Relaxed surfaces of BiPt6Sn (I4mm)

Miller indices refer to the conventional cell with roughly a = 4.0 Å, c = 54.0 Å. A slab's termination, or an adsorbate's site, needn't be the most stable one. Unless it was free, the lattice is the bulk crystal's, which may come from another functional.

A (001) slab (3 Bi, 18 Pt and 3 Sn atoms), relaxed in r2SCAN with the first 13 atoms held:
24
Lattice="4.0225 0 0 0 4.0225 0 0 0 38.2956" pbc="T T F"
Pt 2.011 0 13.104
Pt 0 2.011 13.104
Bi 0 0 15.087
Pt 2.011 0 17.084
Pt 0 2.011 17.084
Pt 0 0 19.073
Sn 2.011 2.011 19.076
Pt 2.011 0 21.033
Pt 0 2.011 21.033
Pt 0 0 22.981
Pt 2.011 2.011 22.995
Pt 2.011 0 24.935
Pt 0 2.011 24.935
Bi 0 0 7.219
Pt 2.011 0 9.094
Pt 0 2.011 9.094
Pt 0 0 11.123
Sn 2.011 2.011 11.095
Pt 0 0 26.913
Sn 2.011 2.011 26.885
Pt 2.011 0 28.882
Pt 0 2.011 28.882
Pt 2.011 2.011 30.786
Bi 0 0 31.283

A (118) slab (12 Bi, 72 Pt and 12 Sn atoms), relaxed in r2SCAN with the first 40 atoms held:
96
Lattice="5.6887 0 0 2.8444 28.9039 0 0 0 24.4867" pbc="T T F"
Pt 1.422 2.7 10.417
Pt 4.267 2.7 10.417
Pt 2.844 13.459 10.383
Pt 5.689 13.472 10.388
Pt 2.844 0.312 10.942
Sn 5.689 0.3 10.936
Pt 1.422 11.109 10.924
Pt 4.267 11.109 10.924
Bi 5.689 21.99 10.942
Pt 2.844 22.011 10.951
Pt 4.267 19.482 11.415
Pt 7.111 19.482 11.415
Pt 5.689 8.747 11.459
Sn 2.844 8.75 11.461
Pt 4.267 26.796 11.453
Pt 7.111 26.796 11.453
Pt 2.844 17.056 11.923
Sn 5.689 17.087 11.936
Pt 1.422 6.359 11.984
Pt 4.267 6.359 11.984
Bi 2.844 24.525 12.027
Bi 2.844 3.963 12.505
Pt 4.267 14.695 12.459
Pt 7.111 14.695 12.459
Pt 1.422 1.581 13.032
Pt 4.267 1.581 13.032
Pt 5.689 12.339 12.998
Pt 2.844 12.352 13.003
Pt 1.422 9.989 13.538
Pt 4.267 9.989 13.538
Bi 2.844 20.871 13.557
Pt 5.689 20.891 13.565
Pt 2.844 28.096 13.557
Sn 5.689 28.084 13.551
Pt 4.267 18.362 14.03
Pt 7.111 18.362 14.03
Pt 2.844 7.627 14.074
Sn 5.689 7.631 14.076
Pt 4.267 25.676 14.067
Pt 7.111 25.676 14.067
Bi 2.844 6.155 7.354
Pt 4.256 16.595 7.426
Pt 7.121 16.595 7.426
Pt 2.844 14.358 7.787
Pt 5.689 14.356 7.825
Pt 1.457 3.819 7.941
Pt 4.232 3.819 7.941
Sn 2.844 1.395 8.171
Bi 2.844 22.806 8.188
Pt 5.689 1.502 8.306
Pt 1.431 12.137 8.328
Pt 4.258 12.137 8.328
Pt 5.689 23.098 8.454
Sn 5.689 9.814 8.734
Pt 2.844 9.847 8.821
Pt 4.327 20.588 8.842
Pt 7.05 20.588 8.842
Pt 4.202 28.087 8.859
Pt 7.176 28.087 8.859
Sn 2.844 18.311 9.044
Pt 5.689 18.213 9.175
Bi 5.689 25.79 9.245
Pt 1.434 7.505 9.34
Pt 4.254 7.505 9.34
Bi 5.689 5.149 9.857
Pt 4.266 15.823 9.945
Pt 7.111 15.823 9.945
Pt 1.401 5.237 14.479
Pt 4.288 5.237 14.479
Pt 5.689 15.926 14.51
Sn 2.844 15.98 14.481
Bi 5.689 23.356 14.665
Pt 1.388 13.527 15.135
Pt 4.301 13.527 15.135
Bi 5.689 2.728 15.323
Pt 1.466 0.304 15.611
Pt 4.223 0.304 15.611
Pt 2.844 11.284 15.59
Pt 5.689 11.259 15.639
Pt 1.417 9.064 16.171
Pt 4.272 9.064 16.171
Pt 5.689 26.916 16.18
Bi 5.689 19.672 16.285
Pt 2.844 19.833 16.286
Sn 2.844 26.932 16.316
Pt 5.689 6.827 16.642
Pt 4.209 17.296 16.568
Pt 7.168 17.296 16.568
Pt 4.265 24.538 16.594
Pt 7.112 24.538 16.594
Sn 2.844 6.863 16.861
Pt 1.456 4.575 17.015
Pt 4.233 4.575 17.015
Pt 2.844 14.938 16.954
Sn 5.689 15.009 17.135
Bi 2.844 22.384 17.314

A (101) slab (9 Bi, 54 Pt and 9 Sn atoms), relaxed in r2SCAN with the first 24 atoms held:
72
Lattice="4.0225 0 0 -2.0113 26.6465 0 0 0 26.1446" pbc="T T F"
Pt 0 1.812 11.241
Sn 2.011 3.817 11.393
Pt 0 5.814 11.544
Pt 0 9.782 11.844
Sn 2.011 11.769 11.995
Pt 0 13.72 12.142
Pt 2.011 15.675 12.29
Pt 0 17.61 12.437
Sn 2.011 19.597 12.587
Pt 0 21.588 12.738
Pt 2.011 23.724 12.9
Bi 2.011 26.451 13.106
Pt 2.011 1.66 13.247
Pt 0 3.678 13.399
Pt 2.011 5.662 13.549
Bi 0 7.639 13.699
Pt 2.011 9.63 13.85
Pt 0 11.613 14
Pt 2.011 13.568 14.148
Pt 0 15.51 14.295
Pt 2.011 17.458 14.442
Pt 0 19.412 14.59
Pt 2.011 21.436 14.744
Bi 0 23.55 14.904
Sn 2.011 4.207 7.017
Pt 0 2.531 7.366
Pt 0 5.804 7.626
Sn 2.011 12.372 7.689
Pt 0 10.599 7.9
Pt 0 14.131 8.229
Pt 2.011 16.019 8.361
Pt 0 17.889 8.538
Sn 2.011 19.87 8.465
Bi 0 0.103 8.849
Pt 0 21.805 8.838
Pt 2.011 23.851 8.878
Pt 2.011 1.919 9.211
Pt 2.011 6.008 9.535
Bi 0 8.027 9.484
Pt 0 3.984 9.595
Pt 2.011 9.993 9.794
Pt 0 11.968 10.108
Pt 2.011 13.863 10.114
Pt 0 15.827 10.352
Pt 2.011 17.808 10.45
Pt 0 19.726 10.605
Pt 2.011 21.727 10.79
Bi 0 23.923 10.777
Pt 0 1.379 15.266
Sn 2.011 3.49 15.362
Pt 0 5.653 15.529
Pt 0 9.359 15.815
Sn 2.011 11.45 16.015
Pt 0 13.422 16.11
Pt 2.011 15.353 16.249
Pt 0 17.276 16.405
Sn 2.011 19.251 16.546
Pt 0 21.443 16.66
Pt 2.011 1.414 17.165
Pt 0 3.43 17.188
Pt 2.011 5.415 17.352
Pt 2.011 23.57 17.42
Bi 2.011 26.286 17.501
Pt 2.011 9.338 17.689
Bi 0 7.346 17.858
Pt 0 11.291 17.891
Pt 2.011 13.277 18.037
Pt 0 15.196 18.161
Pt 2.011 17.115 18.314
Pt 0 19.069 18.473
Pt 2.011 20.991 18.543
Bi 0 22.771 19.228

A (118) slab (12 Bi, 72 Pt and 12 Sn atoms), relaxed in r2SCAN with the first 35 atoms held:
96
Lattice="5.6887 0 0 2.8444 28.9039 0 0 0 24.8899" pbc="T T F"
Pt 4.267 21.721 10.842
Pt 7.111 21.721 10.842
Pt 1.422 0.131 10.88
Pt 4.267 0.131 10.88
Sn 2.844 10.989 10.888
Pt 5.689 10.986 10.887
Pt 1.422 8.598 11.411
Pt 4.267 8.598 11.411
Pt 2.844 19.295 11.35
Sn 5.689 19.326 11.364
Bi 2.844 26.764 11.455
Bi 2.844 6.203 11.933
Pt 4.267 16.934 11.887
Pt 7.111 16.934 11.887
Pt 2.844 14.591 12.43
Pt 5.689 14.579 12.425
Pt 1.422 3.82 12.459
Pt 4.267 3.82 12.459
Sn 2.844 1.419 12.979
Pt 5.689 1.432 12.984
Pt 1.422 12.228 12.966
Pt 4.267 12.228 12.966
Bi 2.844 23.11 12.984
Pt 5.689 23.13 12.993
Pt 2.844 9.866 13.501
Sn 5.689 9.87 13.503
Pt 4.267 20.601 13.457
Pt 7.111 20.601 13.457
Pt 4.267 27.915 13.495
Pt 7.111 27.915 13.495
Pt 1.422 7.478 14.026
Pt 4.267 7.478 14.026
Sn 2.844 18.206 13.978
Pt 5.689 18.175 13.965
Bi 5.689 25.644 14.069
Bi 2.844 24.865 7.302
Pt 1.513 5.839 7.46
Pt 4.176 5.839 7.46
Sn 2.844 3.417 7.581
Pt 5.689 3.619 7.776
Pt 5.689 25.207 7.878
Pt 4.282 14.334 7.971
Pt 7.096 14.334 7.971
Sn 5.689 11.986 8.086
Pt 1.337 1.309 8.322
Pt 4.352 1.309 8.322
Pt 2.844 12.065 8.251
Pt 4.325 22.733 8.283
Pt 7.053 22.733 8.283
Sn 2.844 20.427 8.666
Pt 5.689 20.365 8.722
Bi 5.689 27.938 8.691
Pt 1.486 9.796 8.819
Pt 4.203 9.796 8.819
Bi 5.689 7.446 9.163
Pt 4.266 18.105 9.255
Pt 7.112 18.105 9.255
Pt 5.689 15.86 9.699
Pt 2.844 15.786 9.786
Pt 1.407 4.952 9.942
Pt 4.282 4.952 9.942
Pt 2.844 24.44 10.038
Pt 2.844 2.565 10.395
Sn 5.689 2.559 10.385
Pt 1.405 13.368 10.428
Pt 4.283 13.368 10.428
Bi 5.689 24.26 10.411
Pt 4.274 15.872 14.474
Pt 7.103 15.872 14.474
Bi 5.689 5.02 14.606
Pt 2.844 13.515 14.918
Pt 5.689 13.506 14.951
Pt 1.426 2.648 15.098
Pt 4.262 2.648 15.098
Pt 2.844 0.298 15.568
Sn 5.689 0.253 15.696
Pt 1.438 11.086 15.664
Pt 4.251 11.086 15.664
Bi 5.689 21.904 15.698
Pt 2.844 22.066 15.654
Pt 4.209 19.491 16.025
Pt 7.168 19.491 16.025
Pt 4.274 26.789 16.036
Pt 7.103 26.789 16.036
Pt 5.689 8.793 16.093
Sn 2.844 8.778 16.235
Pt 1.424 6.444 16.529
Pt 4.265 6.444 16.529
Pt 2.844 17.192 16.64
Sn 5.689 17.273 16.725
Bi 2.844 24.627 16.737
Bi 2.844 4.106 17.021
Pt 4.275 14.926 17.045
Pt 7.102 14.926 17.045
Pt 5.689 12.637 17.408
Pt 2.844 12.683 17.404

A (116) slab (12 Bi, 72 Pt and 12 Sn atoms), relaxed in r2SCAN with the first 36 atoms held:
96
Lattice="5.6887 0 0 0 27.907 0 0 0 25.0087" pbc="T T F"
Sn 0 2.919 10.68
Pt 2.844 2.932 10.684
Pt 1.422 17.394 10.847
Pt 4.267 17.394 10.847
Pt 1.422 9.05 11.155
Pt 4.267 9.05 11.155
Pt 1.422 0.571 11.419
Pt 4.267 0.571 11.419
Bi 2.844 23.646 11.361
Pt 0 23.667 11.368
Pt 0 15.099 11.604
Pt 2.844 15.112 11.608
Bi 2.844 6.714 11.899
Pt 1.422 21.192 12.067
Pt 4.267 21.192 12.067
Bi 0 26.271 12.204
Pt 1.422 12.81 12.362
Pt 4.267 12.81 12.362
Pt 1.422 4.391 12.646
Pt 4.267 4.391 12.646
Pt 0 18.825 12.8
Sn 2.844 18.857 12.811
Sn 0 10.512 13.118
Pt 2.844 10.509 13.117
Sn 2.844 2.05 13.388
Pt 0 2.063 13.392
Pt 1.422 16.525 13.555
Pt 4.267 16.525 13.555
Pt 1.422 8.18 13.863
Pt 4.267 8.18 13.863
Bi 0 22.776 14.069
Pt 2.844 22.797 14.076
Pt 1.422 27.608 14.127
Pt 4.267 27.608 14.127
Pt 0 14.243 14.316
Pt 2.844 14.23 14.312
Pt 1.511 5.998 7.482
Pt 4.177 5.998 7.482
Sn 2.844 20.413 7.47
Pt 0 20.342 7.557
Sn 0 12.167 7.707
Sn 2.844 3.605 7.829
Pt 2.844 12.237 7.876
Pt 0 3.812 7.982
Pt 1.425 18.103 8.14
Pt 4.263 18.103 8.14
Pt 1.493 9.959 8.479
Pt 4.196 9.959 8.479
Bi 0 24.254 8.537
Pt 1.335 1.557 8.718
Pt 4.354 1.557 8.718
Pt 2.844 24.6 8.822
Pt 2.844 15.947 8.908
Pt 0 15.965 8.861
Bi 0 7.705 9.054
Pt 1.455 22.044 9.31
Pt 4.233 22.044 9.31
Bi 2.844 27.264 9.326
Pt 1.387 13.761 9.598
Pt 4.302 13.761 9.598
Pt 1.407 5.274 10.033
Pt 4.281 5.274 10.033
Sn 0 19.711 10.123
Pt 2.844 19.664 10.135
Pt 0 11.405 10.434
Sn 2.844 11.391 10.445
Bi 0 5.804 14.587
Pt 1.427 20.341 14.635
Pt 4.262 20.341 14.635
Pt 1.424 11.921 14.969
Pt 4.265 11.921 14.969
Bi 2.844 25.392 14.977
Pt 1.421 3.514 15.379
Pt 4.268 3.514 15.379
Sn 0 17.97 15.697
Pt 2.844 17.973 15.688
Pt 0 9.565 15.931
Pt 2.844 1.25 16.045
Sn 2.844 9.493 16.117
Sn 0 1.2 16.178
Pt 1.432 15.69 16.235
Pt 4.257 15.69 16.235
Pt 1.409 7.227 16.465
Pt 4.28 7.227 16.465
Pt 1.443 26.825 16.779
Pt 4.246 26.825 16.779
Pt 0 13.526 16.944
Bi 2.844 22.185 16.874
Pt 2.844 13.526 16.995
Pt 1.398 19.814 17.191
Pt 4.291 19.814 17.191
Pt 0 22.203 17.21
Bi 2.844 5.016 17.253
Pt 1.425 11.328 17.536
Pt 4.263 11.328 17.536
Bi 0 24.842 17.824

A (103) slab (9 Bi, 54 Pt and 9 Sn atoms), relaxed in r2SCAN with the first 27 atoms held:
72
Lattice="4.0225 0 0 -2.0113 27.2469 0 0 0 26.0366" pbc="T T F"
Pt 2.011 9.715 10.961
Pt 0 1.475 11.153
Sn 2.011 19.759 11.18
Pt 0 11.654 11.402
Sn 2.011 3.436 11.598
Pt 0 21.706 11.622
Pt 2.011 13.566 11.836
Pt 0 5.389 12.041
Pt 2.011 23.795 12.096
Pt 0 15.465 12.267
Pt 2.011 17.37 12.7
Bi 2.011 26.462 12.702
Pt 0 9.269 12.923
Pt 2.011 1.03 13.114
Pt 0 19.281 13.134
Sn 2.011 11.212 13.364
Pt 0 3.004 13.562
Pt 2.011 21.26 13.583
Pt 0 13.12 13.797
Pt 2.011 4.943 14.003
Bi 0 23.328 14.053
Pt 2.011 15.033 14.231
Bi 0 6.877 14.442
Pt 0 16.925 14.661
Pt 2.011 8.824 14.884
Pt 0 0.585 15.075
Sn 2.011 18.868 15.102
Sn 2.011 4.449 7.289
Sn 2.011 20.674 7.331
Pt 0 2.746 7.405
Pt 0 12.829 7.618
Pt 0 22.543 7.912
Pt 2.011 14.631 8.042
Pt 0 5.929 8.136
Pt 2.011 24.525 8.211
Bi 0 0.146 8.545
Pt 0 16.385 8.479
Pt 2.011 18.216 8.642
Pt 0 10.365 9.024
Pt 0 20.056 9.075
Pt 2.011 1.893 9.158
Sn 2.011 12.136 9.302
Pt 0 3.854 9.831
Pt 2.011 22.057 9.774
Pt 0 14.087 9.97
Pt 2.011 5.853 10.058
Bi 0 24.344 10.08
Bi 0 7.809 10.349
Pt 2.011 16.018 10.368
Pt 0 17.912 10.731
Pt 0 10.766 15.279
Sn 2.011 2.563 15.492
Pt 0 20.936 15.479
Pt 2.011 12.599 15.724
Pt 0 4.651 15.969
Pt 0 14.563 16.039
Pt 2.011 23.013 16.484
Pt 2.011 16.625 16.633
Pt 0 8.606 16.842
Pt 2.011 0.243 16.96
Bi 2.011 25.69 16.978
Pt 0 18.468 17.124
Pt 0 2.223 17.318
Pt 2.011 20.329 17.312
Sn 2.011 10.372 17.63
Pt 0 12.279 17.598
Pt 2.011 4.133 17.753
Pt 2.011 14.172 17.966
Pt 2.011 7.626 18.219
Bi 0 21.98 18.208
Pt 0 15.933 18.259
Bi 0 5.855 18.575

A (112) slab (12 Bi, 72 Pt and 12 Sn atoms), relaxed in r2SCAN with the first 53 atoms held:
96
Lattice="5.6887 0 0 0 26.7223 0 0 0 29.445" pbc="T T F"
Bi 2.844 7.617 11.683
Pt 1.422 21.526 11.742
Pt 4.267 21.526 11.742
Sn 0 11.584 12.108
Pt 2.844 11.58 12.108
Pt 1.422 1.504 12.459
Pt 4.267 1.504 12.459
Pt 0 15.48 12.525
Pt 2.844 15.466 12.524
Pt 1.422 5.494 12.886
Pt 4.267 5.494 12.886
Sn 0 19.39 12.944
Pt 2.844 19.357 12.94
Pt 1.422 9.451 13.31
Pt 4.267 9.451 13.31
Pt 0 23.505 13.384
Bi 2.844 23.483 13.382
Pt 1.422 13.378 13.73
Pt 4.267 13.378 13.73
Bi 0 26.224 13.675
Pt 0 3.365 14.089
Sn 2.844 3.352 14.087
Pt 1.422 17.257 14.146
Pt 4.267 17.257 14.146
Bi 0 7.315 14.512
Pt 1.422 21.224 14.57
Pt 4.267 21.224 14.57
Pt 0 11.278 14.936
Sn 2.844 11.281 14.936
Pt 1.422 1.202 15.287
Pt 4.267 1.202 15.287
Pt 0 15.163 15.352
Pt 2.844 15.177 15.353
Pt 1.422 5.192 15.715
Pt 4.267 5.192 15.715
Pt 0 19.054 15.768
Sn 2.844 19.087 15.772
Pt 1.422 9.149 16.138
Pt 4.267 9.149 16.138
Bi 0 23.18 16.21
Pt 2.844 23.202 16.212
Bi 2.844 25.921 16.503
Pt 1.422 13.075 16.559
Pt 4.267 13.075 16.559
Sn 0 3.049 16.916
Pt 2.844 3.062 16.917
Pt 1.422 16.955 16.974
Pt 4.267 16.955 16.974
Bi 2.844 7.012 17.34
Pt 1.422 20.921 17.398
Pt 4.267 20.921 17.398
Sn 0 10.978 17.764
Pt 2.844 10.975 17.764
Pt 1.48 5.92 7.586
Pt 4.208 5.92 7.586
Bi 2.844 23.524 7.566
Bi 0 0.103 7.789
Pt 0 24.036 7.916
Sn 2.844 3.694 8.397
Pt 0 3.834 8.557
Bi 0 7.989 8.889
Pt 1.369 21.645 9.02
Pt 4.32 21.645 9.02
Pt 1.407 1.641 9.523
Pt 4.282 1.641 9.523
Sn 2.844 19.536 10.078
Pt 1.392 5.842 10.197
Pt 4.297 5.842 10.197
Pt 0 19.522 10.182
Pt 2.844 23.719 10.325
Pt 1.418 9.768 10.591
Pt 4.27 9.768 10.591
Bi 0 23.834 10.564
Bi 2.844 26.447 10.78
Sn 0 3.57 11.225
Pt 2.844 3.623 11.178
Pt 1.405 17.474 11.351
Pt 4.283 17.474 11.351
Pt 1.367 0.978 17.973
Pt 4.322 0.978 17.973
Pt 0 14.931 18.118
Pt 2.844 14.909 18.096
Pt 2.844 18.856 18.574
Sn 0 18.937 18.688
Pt 1.372 8.953 18.959
Pt 4.317 8.953 18.959
Pt 1.433 12.827 19.233
Pt 4.256 12.827 19.233
Pt 1.427 16.771 19.724
Pt 4.262 16.771 19.724
Pt 0 10.696 20.577
Sn 2.844 10.529 20.712
Pt 0 14.749 20.856
Pt 2.844 14.796 20.874
Pt 1.45 12.674 21.832
Pt 4.239 12.674 21.832

A (105) slab (9 Bi, 54 Pt and 9 Sn atoms), relaxed in r2SCAN with the first 27 atoms held:
72
Lattice="4.0225 0 0 -2.0113 28.4098 0 0 0 25.5146" pbc="T T F"
Sn 2.011 19.235 10.714
Pt 0 2.311 10.76
Pt 0 8.605 10.992
Pt 0 14.832 11.198
Pt 0 21.102 11.421
Pt 2.011 4.171 11.464
Sn 2.011 10.469 11.697
Pt 2.011 16.659 11.89
Pt 2.011 28.116 11.925
Bi 0 6.026 12.166
Pt 2.011 23.105 12.179
Pt 0 12.298 12.39
Sn 2.011 1.586 12.637
Pt 0 18.492 12.583
Pt 2.011 7.893 12.873
Pt 2.011 14.133 13.084
Bi 2.011 25.663 13.147
Pt 0 3.459 13.345
Pt 2.011 20.39 13.302
Pt 0 9.753 13.577
Pt 0 15.947 13.771
Pt 0 27.404 13.806
Bi 0 22.373 14.052
Pt 2.011 11.587 14.271
Pt 0 0.887 14.522
Sn 2.011 17.811 14.476
Pt 0 7.181 14.754
Pt 0 10.532 7.405
Sn 2.011 12.243 7.675
Pt 0 16.318 7.692
Bi 0 7.803 8.142
Pt 2.011 18.038 8.248
Pt 0 22.56 8.222
Pt 0 1.604 8.253
Sn 2.011 3.338 8.344
Pt 2.011 6.047 8.507
Pt 2.011 24.491 8.544
Pt 0 13.72 8.57
Pt 0 19.829 8.721
Pt 2.011 9.429 9.122
Bi 2.011 27.266 9.161
Pt 2.011 15.486 9.267
Pt 0 4.721 9.604
Pt 2.011 21.584 9.571
Pt 0 11.234 9.933
Pt 2.011 0.512 9.966
Pt 0 17.392 10.095
Bi 0 24.107 10.364
Pt 2.011 13.043 10.47
Pt 0 13.454 14.896
Pt 2.011 2.842 15.204
Pt 0 19.693 15.174
Sn 2.011 9.071 15.392
Pt 2.011 15.274 15.621
Pt 2.011 26.514 15.614
Bi 0 4.638 16.061
Pt 0 11.141 16.2
Pt 2.011 21.588 16.3
Sn 2.011 0.208 16.435
Pt 0 17.101 16.385
Pt 2.011 6.651 16.568
Pt 2.011 12.827 16.93
Pt 0 1.964 16.998
Pt 2.011 18.843 17.082
Pt 0 8.474 17.239
Bi 2.011 24.149 17.23
Pt 0 14.555 17.401
Pt 0 25.914 17.382
Pt 2.011 10.243 17.718
Bi 0 20.488 17.985
Pt 2.011 27.756 17.977
Sn 2.011 16.255 18.207

A (110) slab (12 Bi, 72 Pt and 12 Sn atoms), relaxed in r2SCAN with the first 65 atoms held:
96
Lattice="5.6887 0 0 -2.8444 26.5705 0 0 0 30.104" pbc="T T F"
Pt 1.422 1.97 11.497
Pt 4.267 1.97 11.497
Pt 1.422 5.982 11.497
Pt 4.267 5.982 11.497
Pt -1.422 17.813 11.497
Pt 1.422 17.813 11.497
Pt -1.422 21.802 11.497
Pt 1.422 21.802 11.497
Bi 0 0.108 12.919
Pt 0 3.993 12.919
Sn 2.844 3.98 12.919
Bi 0 7.965 12.919
Pt 0 11.951 12.919
Sn 2.844 11.955 12.919
Pt 0 15.859 12.919
Pt 2.844 15.873 12.919
Pt 0 19.772 12.919
Sn 2.844 19.805 12.919
Bi 0 23.922 12.919
Pt 2.844 23.944 12.919
Pt 1.422 1.97 14.341
Pt 4.267 1.97 14.341
Pt 1.422 5.982 14.341
Pt 4.267 5.982 14.341
Pt 1.422 9.962 14.341
Pt 4.267 9.962 14.341
Pt -1.422 13.911 14.341
Pt 1.422 13.911 14.341
Pt -1.422 17.813 14.341
Pt 1.422 17.813 14.341
Pt -1.422 21.802 14.341
Pt 1.422 21.802 14.341
Bi 2.844 0.108 15.763
Sn 0 3.98 15.763
Pt 2.844 3.993 15.763
Bi 2.844 7.965 15.763
Sn 0 11.955 15.763
Pt 2.844 11.951 15.763
Pt 0 15.873 15.763
Pt 2.844 15.859 15.763
Sn 0 19.805 15.763
Pt 2.844 19.772 15.763
Pt 0 23.944 15.763
Bi 2.844 23.922 15.763
Pt 1.422 1.97 17.185
Pt 4.267 1.97 17.185
Pt 1.422 5.982 17.185
Pt 4.267 5.982 17.185
Pt 1.422 9.962 17.185
Pt 4.267 9.962 17.185
Pt -1.422 13.911 17.185
Pt 1.422 13.911 17.185
Pt -1.422 17.813 17.185
Pt 1.422 17.813 17.185
Pt -1.422 21.802 17.185
Pt 1.422 21.802 17.185
Pt 0 3.993 18.607
Sn 2.844 3.98 18.607
Bi 0 7.965 18.607
Pt 0 11.951 18.607
Sn 2.844 11.955 18.607
Pt 0 15.859 18.607
Pt 2.844 15.873 18.607
Pt 0 19.772 18.607
Sn 2.844 19.805 18.607
Bi 0 23.458 7.144
Bi 0 0.352 7.218
Pt 2.844 24.182 7.418
Pt 1.424 2.031 8.764
Pt 4.264 2.031 8.764
Pt -1.481 21.738 8.756
Pt 1.481 21.738 8.756
Pt 0 23.893 9.881
Bi 2.844 0.087 9.964
Sn 0 4.121 9.979
Sn 0 19.725 10.003
Pt 2.844 19.715 10.122
Bi 2.844 23.975 10.066
Pt 2.844 4.043 10.161
Pt 1.426 5.966 19.923
Pt 4.263 5.966 19.923
Pt 1.449 9.918 19.911
Pt 4.24 9.918 19.911
Pt -1.402 13.885 19.975
Pt 1.402 13.885 19.975
Pt -1.408 17.91 19.978
Pt 1.408 17.91 19.978
Pt 2.844 16.113 21.298
Bi 2.844 7.853 21.409
Pt 2.844 12.042 21.447
Pt 0 16.114 21.358
Sn 0 12.22 21.903
Pt 1.378 10.019 22.525
Pt 4.311 10.019 22.525
Pt -1.455 14.298 22.64
Pt 1.455 14.298 22.64
